Relaxed surfaces of Y3Pt (Pnma)

Miller indices refer to the conventional cell with roughly a = 7.1 Å, b = 9.8 Å, c = 6.5 Å. A slab's termination, or an adsorbate's site, needn't be the most stable one. Unless it was free, the lattice is the bulk crystal's, which may come from another functional.

A (010) slab (4 Pt and 12 Y atoms, net moment 3.1 μB), relaxed in r2SCAN with the first 8 atoms held:
16
Lattice="6.4787 0 0 0 7.0881 0 0 0 23.8204" pbc="T T F"
Y 1.178 2.29 6.634
Y 2.062 5.834 6.634
Y 4.174 3.316 8.123
Y 5.544 6.86 8.123
Pt 2.875 0.789 8.36
Pt 0.365 4.334 8.36
Y 1.172 2.236 10.144
Y 2.067 5.78 10.144
Y 4.408 1.303 11.179
Y 5.31 4.848 11.179
Pt 6.116 2.748 12.964
Pt 3.606 6.29 12.96
Y 0.941 0.23 13.2
Y 2.302 3.768 13.205
Y 4.416 1.249 14.687
Y 5.303 4.795 14.689

A (010) slab with C added as an adsorbate (1 C, 4 Pt and 12 Y atoms), relaxed in RPBE with the first 10 atoms held:
17
Lattice="6.582 0 0 0 7.1362 0 0 0 23.8548" pbc="T T F"
Y 4.48 1.257 6.618
Y 5.393 4.825 6.618
Y 0.954 0.217 8.134
Y 2.337 3.785 8.134
Pt 6.193 2.763 8.339
Pt 3.68 6.331 8.339
Y 4.46 1.322 10.158
Y 5.413 4.89 10.158
Y 1.169 2.246 11.197
Y 2.122 5.814 11.197
Pt 3.015 0.814 12.845
Pt 0.346 4.306 12.899
Y 4.215 3.326 13.138
Y 5.604 6.859 13.404
Y 1.2 2.219 14.864
Y 1.951 5.994 14.873
C 0.311 0.266 15.166

A (010) slab (4 Pt and 12 Y atoms), relaxed in RPBE with the first 10 atoms held:
16
Lattice="6.582 0 0 0 7.1362 0 0 0 23.8548" pbc="T T F"
Y 4.48 1.257 6.618
Y 5.393 4.825 6.618
Y 0.954 0.217 8.134
Y 2.337 3.785 8.134
Pt 6.193 2.763 8.339
Pt 3.68 6.331 8.339
Y 4.46 1.322 10.158
Y 5.413 4.89 10.158
Y 1.169 2.246 11.197
Y 2.122 5.814 11.197
Pt 2.887 0.8 13.025
Pt 0.38 4.367 13.01
Y 4.239 3.334 13.218
Y 5.61 6.898 13.231
Y 1.173 2.31 14.745
Y 2.086 5.875 14.744

A (010) slab with O added as an adsorbate (1 O, 4 Pt and 12 Y atoms), relaxed in RPBE with the first 10 atoms held:
17
Lattice="6.582 0 0 0 7.1362 0 0 0 23.8548" pbc="T T F"
Y 4.48 1.257 6.618
Y 5.393 4.825 6.618
Y 0.954 0.217 8.134
Y 2.337 3.785 8.134
Pt 6.193 2.763 8.339
Pt 3.68 6.331 8.339
Y 4.46 1.322 10.158
Y 5.413 4.89 10.158
Y 1.169 2.246 11.197
Y 2.122 5.814 11.197
Pt 0.24 4.366 12.875
Pt 2.91 0.782 12.979
Y 5.65 6.933 13.133
Y 4.227 3.318 13.435
Y 2.089 5.794 14.741
Y 1.297 2.403 14.779
O 2.87 3.83 15.129
